Relaxed crystal structures

MnRu (P-6m2), relaxed in r2SCAN:
{"group": "P-6m2", "cell": {"a": 2.731, "c": 4.197}, "sites": [["Mn", "1a", 0, 0, 0], ["Ru", "1d", "1/3", "2/3", 0.5]]}

CrIr (P-6m2), relaxed in r2SCAN:
{"group": "P-6m2", "cell": {"a": 2.727, "c": 4.268}, "sites": [["Cr", "1a", 0, 0, 0], ["Ir", "1d", "1/3", "2/3", 0.5]]}

CoCu (P-6m2), relaxed in r2SCAN:
{"group": "P-6m2", "cell": {"a": 2.472, "c": 4.252}, "sites": [["Co", "1a", 0, 0, 0], ["Cu", "1d", "1/3", "2/3", 0.5]]}

NiPd (P-6m2), relaxed in r2SCAN:
{"group": "P-6m2", "cell": {"a": 2.695, "c": 4.153}, "sites": [["Pd", "1a", 0, 0, 0], ["Ni", "1d", "1/3", "2/3", 0.5]]}

NiCu (P-6m2), relaxed in r2SCAN:
{"group": "P-6m2", "cell": {"a": 2.474, "c": 4.112}, "sites": [["Cu", "1a", 0, 0, 0], ["Ni", "1d", "1/3", "2/3", 0.5]]}

LiNi (P-6m2), relaxed in r2SCAN:
{"group": "P-6m2", "cell": {"a": 2.468, "c": 4.167}, "sites": [["Li", "1a", 0, 0, 0], ["Ni", "1d", "1/3", "2/3", 0.5]]}

LiNi (P-6m2), relaxed in PBEsol:
{"group": "P-6m2", "cell": {"a": 2.46, "c": 4.155}, "sites": [["Li", "1a", 0, 0, 0], ["Ni", "1d", "1/3", "2/3", 0.5]]}

CoNi (P-6m2), relaxed in PBEsol:
{"group": "P-6m2", "cell": {"a": 2.452, "c": 3.993}, "sites": [["Co", "1a", 0, 0, 0], ["Ni", "1d", "1/3", "2/3", 0.5]]}
